Relaxed structures: Cd5OTe4

Hydrostatic pressure was applied to Cd5OTe4. The atoms and the lattice relaxed at each pressure.

Cd5OTe4 (I-4m2), at 0.5 GPa, relaxed in r2SCAN (VASP):
{"group": "I-4m2", "cell": {"a": 4.478, "c": 29.779}, "sites": [["Cd", "2a", 0, 0, 0], ["Cd", "4e", 0, 0, 0.2293], ["Cd", "4e", 0, 0, 0.3857], ["O", "2c", 0, 0.5, 0.25], ["Te", "4f", 0, 0.5, 0.0571], ["Te", "4f", 0, 0.5, 0.6711]]}

Cd5OTe4 (I-4m2), at 0.5 GPa, relaxed in PBEsol (VASP):
{"group": "I-4m2", "cell": {"a": 4.448, "c": 29.375}, "sites": [["Cd", "2a", 0, 0, 0], ["Cd", "4e", 0, 0, 0.2292], ["Cd", "4e", 0, 0, 0.3858], ["O", "2c", 0, 0.5, 0.25], ["Te", "4f", 0, 0.5, 0.0571], ["Te", "4f", 0, 0.5, 0.6711]]}

Cd5OTe4 (I-4m2), at 1 GPa, relaxed in r2SCAN (VASP):
{"group": "I-4m2", "cell": {"a": 4.468, "c": 29.618}, "sites": [["Cd", "2a", 0, 0, 0], ["Cd", "4e", 0, 0, 0.2296], ["Cd", "4e", 0, 0, 0.3857], ["O", "2c", 0, 0.5, 0.25], ["Te", "4f", 0, 0.5, 0.0572], ["Te", "4f", 0, 0.5, 0.6712]]}

Cd5OTe4 (I-4m2), at 1 GPa, relaxed in PBEsol (VASP):
{"group": "I-4m2", "cell": {"a": 4.439, "c": 29.202}, "sites": [["Cd", "2a", 0, 0, 0], ["Cd", "4e", 0, 0, 0.2296], ["Cd", "4e", 0, 0, 0.3857], ["O", "2c", 0, 0.5, 0.25], ["Te", "4f", 0, 0.5, 0.0572], ["Te", "4f", 0, 0.5, 0.6712]]}

Cd5OTe4 (I-4m2), at 1.5 GPa, relaxed in r2SCAN (VASP):
{"group": "I-4m2", "cell": {"a": 4.459, "c": 29.462}, "sites": [["Cd", "2a", 0, 0, 0], ["Cd", "4e", 0, 0, 0.2299], ["Cd", "4e", 0, 0, 0.3856], ["O", "2c", 0, 0.5, 0.25], ["Te", "4f", 0, 0.5, 0.0572], ["Te", "4f", 0, 0.5, 0.6713]]}

Cd5OTe4 (I-4m2), at 1.5 GPa, relaxed in PBEsol (VASP):
{"group": "I-4m2", "cell": {"a": 4.431, "c": 29.032}, "sites": [["Cd", "2a", 0, 0, 0], ["Cd", "4e", 0, 0, 0.2299], ["Cd", "4e", 0, 0, 0.3856], ["O", "2c", 0, 0.5, 0.25], ["Te", "4f", 0, 0.5, 0.0572], ["Te", "4f", 0, 0.5, 0.6714]]}

Cd5OTe4 (I-4m2), at 2 GPa, relaxed in r2SCAN (VASP):
{"group": "I-4m2", "cell": {"a": 4.45, "c": 29.3}, "sites": [["Cd", "2a", 0, 0, 0], ["Cd", "4e", 0, 0, 0.2303], ["Cd", "4e", 0, 0, 0.3856], ["O", "2c", 0, 0.5, 0.25], ["Te", "4f", 0, 0.5, 0.0572], ["Te", "4f", 0, 0.5, 0.6714]]}

Cd5OTe4 (I-4m2), at 2 GPa, relaxed in PBEsol (VASP):
{"group": "I-4m2", "cell": {"a": 4.424, "c": 28.856}, "sites": [["Cd", "2a", 0, 0, 0], ["Cd", "4e", 0, 0, 0.2304], ["Cd", "4e", 0, 0, 0.3855], ["O", "2c", 0, 0.5, 0.25], ["Te", "4f", 0, 0.5, 0.0573], ["Te", "4f", 0, 0.5, 0.6716]]}
